Relaxed point defects in Ti2GaN (P63/mmc)

Each is one defect in a periodic cell, named by the atoms that it adds and removes. Nearby atoms may have rearranged, and its site needn't be the most stable one. Unless it was free, the lattice is the bulk crystal's, which may come from another functional.

One interstitial He atom (Ga6HeN6Ti12), relaxed in r2SCAN with the lattice free:
25
Lattice="4.5206 2.61 0 0 5.22 0 0 0 13.3614" pbc="T T T"
Ti 3.003 1.745 1.113
Ti 1.496 4.355 1.113
Ti 4.51 4.355 1.146
Ga 2.376 3.123 3.35
He 4.508 4.356 3.35
Ga 2.121 5.734 3.35
Ga 4.509 6.819 3.35
Ti 3.003 1.745 5.588
Ti 1.496 4.355 5.588
Ti 4.51 4.355 5.555
N 1.484 2.608 6.743
N 4.51 2.629 6.743
N 3.015 5.218 6.743
Ti 1.498 0.874 7.878
Ti 3.001 3.484 7.878
Ti 4.51 6.098 7.878
Ga 3.003 1.745 10.031
Ga 1.496 4.355 10.031
Ga 4.51 4.355 10.031
Ti 1.498 0.874 12.184
Ti 3.001 3.484 12.184
Ti 4.51 6.098 12.184
N 1.484 2.608 13.319
N 4.51 2.629 13.319
N 3.015 5.218 13.319
